Relaxed surfaces of SrBeI4 (P21/c)

Miller indices refer to the conventional cell with roughly a = 7.6 Å, b = 7.5 Å, c = 15.3 Å, beta = 96.5°. A slab's termination, or an adsorbate's site, needn't be the most stable one. Unless it was free, the lattice is the bulk crystal's, which may come from another functional.

A (010) slab (8 Be, 32 I and 8 Sr atoms), relaxed in r2SCAN+rVV10 with the first 26 atoms held:
48
Lattice="7.4766 0 0 -1.7852 15.349 0 0 0 32.096" pbc="T T F"
I -0.256 7.176 12.18
I -1.149 14.85 12.259
I 2.205 12.852 12.91
I 3.696 9.051 12.996
Be 1.285 5.534 13.094
I 0.085 3.431 13.272
Sr 0.651 9.825 14.033
Sr 5.04 5.524 14.234
I 5.606 11.918 14.995
Be 4.406 9.815 15.173
I 1.995 6.298 15.272
I 3.487 2.497 15.358
I 6.84 0.499 16.008
I 5.948 8.173 16.087
I 2.594 10.171 16.738
I 1.103 13.972 16.824
Be 5.299 2.14 16.923
I 6.499 4.244 17.101
Sr 4.147 13.198 17.862
Sr 1.544 2.151 18.063
I -0.807 11.105 18.824
Be 0.392 13.209 19.002
I 4.589 1.377 19.1
I 3.097 5.178 19.186
I -0.256 7.176 19.837
I -1.149 14.85 19.916
I 3.401 2.525 7.741
I 6.874 0.467 8.175
Be 5.331 2.208 9.089
I 1.106 13.695 9.09
I 6.653 4.19 9.259
Sr 1.515 2.196 10.355
Sr 4.067 13.639 10.363
I -0.981 11.144 11.083
I 4.641 1.336 11.326
Be 0.356 13.142 11.314
I 3.113 5.149 11.547
I 2.22 12.823 20.549
Be 1.248 5.467 20.782
I 3.748 9.011 20.769
I -0.088 3.47 21.013
Sr 4.96 5.964 21.733
Sr 0.622 9.87 21.741
I 5.76 11.865 22.837
I 1.999 6.021 23.006
Be 4.438 9.883 23.007
I 5.981 8.141 23.921
I 2.509 10.199 24.355

A (011) slab (8 Be, 32 I and 8 Sr atoms), relaxed in r2SCAN+rVV10 with the first 18 atoms held:
48
Lattice="7.4766 0 0 -1.7852 17.1531 0 0 0 29.1431" pbc="T T F"
Sr 1.544 5.298 12.196
I 6.499 7.601 12.269
I 3.99 0.021 12.362
I 0.636 2.1 12.671
I 4.589 4.143 12.779
Be 4.406 13.446 13.031
I 5.948 11.569 13.116
I 5.606 15.408 13.811
I 3.097 7.505 14.552
I 2.594 13.066 14.591
I 0.085 5.164 15.332
I -0.256 9.003 16.027
Be 1.285 7.125 16.112
I 1.103 16.429 16.365
I 6.84 1.318 16.472
I 3.487 3.397 16.781
I -0.807 12.971 16.874
Sr 4.147 15.273 16.948
I 3.121 10.758 7.683
I -0.169 8.7 8.36
Be 1.223 10.502 9.108
I -0.235 12.514 9.052
I 2.917 2.54 9.359
I 6.884 4.767 9.577
I 3.457 6.786 9.938
I -0.983 16.508 9.934
Sr 5.006 10.129 10.215
Sr 5.866 1.791 10.44
I 3.705 13.735 10.74
Be 2.152 0.996 11.062
Be 5.3 5.851 11.146
I 1.899 10.285 11.478
Sr 0.646 13.804 11.945
Sr 5.045 6.768 17.198
I 3.792 10.286 17.665
Be 0.391 14.72 17.997
Be 5.325 2.422 18.081
I 1.986 6.837 18.403
Sr 1.611 1.628 18.703
Sr 0.685 10.443 18.928
I 6.675 4.063 19.209
I 2.235 13.786 19.205
I -1.193 15.805 19.567
I 4.559 0.879 19.784
Be 4.468 10.069 20.036
I 5.926 8.057 20.091
I 5.86 11.872 20.784
I 2.57 9.813 21.46

A (102) slab (12 Be, 48 I and 12 Sr atoms), relaxed in r2SCAN+rVV10:
72
Lattice="7.6575 0 0 0 22.7105 0 0 0 30.7706" pbc="T T F"
I 3.122 1.018 7.986
I 0.707 12.373 7.986
I 1.976 4.916 8.364
I 1.853 16.271 8.364
Be 3.582 3.237 8.505
Be 0.247 14.592 8.505
I 5.769 3.913 8.801
I 5.718 15.268 8.801
I 6.705 8.11 9.681
I 4.781 19.465 9.681
Sr 4.137 6.326 10.371
I 2.864 9.551 10.385
Sr 7.349 17.681 10.371
I 0.965 20.907 10.385
Sr 7.456 10.989 10.842
Sr 4.031 22.345 10.842
I 2.98 2.734 11.806
I 0.848 14.089 11.806
I 6.695 1.344 12.068
I 4.791 12.699 12.068
Be 2.764 8.941 12.722
Be 1.065 20.296 12.722
I 5.878 5.133 12.941
I 1.898 6.677 12.888
I 5.609 16.489 12.941
I 1.93 18.033 12.888
Be 5.063 2.856 12.993
Be 6.423 14.211 12.993
I 4.98 8.981 13.706
I 6.507 20.337 13.706
I 1.215 10.43 13.87
I 2.613 21.786 13.87
Sr 7.533 0.348 15.296
I 4.758 2.266 15.345
Sr 3.953 11.704 15.296
I 6.729 13.622 15.345
I 0.929 3.578 15.426
I 2.9 14.934 15.426
Sr 3.705 5.496 15.475
Sr 0.124 16.852 15.475
I 6.442 6.77 16.901
I 5.044 18.125 16.901
I 2.678 8.219 17.065
I 1.151 19.574 17.065
I 2.049 0.711 17.83
Be 1.234 2.989 17.777
I 1.78 12.067 17.83
Be 2.595 14.344 17.777
I 5.759 10.523 17.882
I 5.727 21.878 17.882
Be 4.894 8.259 18.049
Be 6.593 19.614 18.049
I 2.866 4.501 18.703
I 0.962 15.856 18.703
I 6.809 3.111 18.964
I 4.677 14.466 18.964
Sr 0.202 6.211 19.929
Sr 3.627 17.566 19.929
I 4.794 7.649 20.386
Sr 3.52 10.874 20.399
I 6.692 19.004 20.386
Sr 0.308 22.229 20.399
I 0.953 9.09 21.09
I 2.876 20.446 21.09
I 1.94 1.932 21.969
I 1.889 13.287 21.969
Be 7.41 2.608 22.265
Be 4.076 13.963 22.265
I 5.804 0.929 22.406
I 5.682 12.284 22.406
I 6.95 4.827 22.785
I 4.536 16.182 22.785
